Relaxed structures from a DFT study of one Ti atom on free-standing graphene with a divacancy

They can include metastable forms and reference structures, such as a clean host or a free molecule. Learned potentials proposed many of the starting structures, and made any amorphous part.

A slab (C70Ti, net moment 2 μB), relaxed in r2SCAN+rVV10:
71
Lattice="14.7285 0 0 -7.3642 12.7552 0 0 0 14" pbc="T T F"
C 9.211 0.347 6.53
C 6.751 0.356 6.518
C 6.765 1.771 6.51
C 9.223 1.759 6.537
C 5.541 2.485 6.512
C 7.996 2.471 6.51
C 3.084 3.922 6.532
C 5.536 3.895 6.486
C 7.992 3.889 6.499
C 10.451 3.888 6.547
C 1.852 4.634 6.535
C 4.306 4.612 6.482
C 6.766 4.597 6.478
C 9.222 4.594 6.512
C -3.07 6.026 6.53
C -0.621 6.042 6.524
C 1.839 6.036 6.488
C 4.295 6.023 6.459
C 6.758 6.012 6.474
C 9.212 6.01 6.507
C -1.85 6.746 6.523
C 0.603 6.743 6.495
C 3.067 6.732 6.461
C 5.522 6.719 6.463
C 7.982 6.714 6.497
C 10.431 6.73 6.522
C 3.056 8.144 6.464
C 5.51 8.123 6.493
C 7.974 8.131 6.535
C -4.307 8.152 6.542
C -1.861 8.162 6.521
C 0.596 8.159 6.484
C 4.277 8.834 6.492
C 6.738 8.816 6.55
C -3.09 8.868 6.548
C -0.631 8.867 6.505
C 1.825 8.86 6.475
C 4.264 10.244 6.546
C -0.635 10.285 6.511
C 1.821 10.271 6.492
C -1.861 10.996 6.545
C 0.597 10.984 6.5
C 3.052 10.972 6.528
C -1.849 12.409 6.545
C 0.61 12.4 6.511
C 4.289 0.368 6.587
C 4.309 1.784 6.561
C 3.098 2.512 6.591
C 10.465 2.461 6.575
C -1.828 3.9 6.594
C 0.624 3.94 6.596
C -0.612 4.625 6.57
C 11.669 4.604 6.553
C 9.189 8.856 6.571
C -3.103 10.295 6.579
C 3.073 12.387 6.561
C 11.683 0.321 6.657
C 1.883 1.812 6.694
C 11.686 1.756 6.653
C 0.626 2.538 6.696
C 12.926 2.476 6.678
C 6.735 10.218 6.654
C -5.565 10.28 6.663
C 5.479 10.943 6.651
C -4.325 11 6.657
C -4.321 12.434 6.676
C 1.855 0.424 6.778
C -0.562 1.819 6.779
C 7.922 10.936 6.756
C 5.507 12.33 6.754
Ti 7.36 12.75 7.541
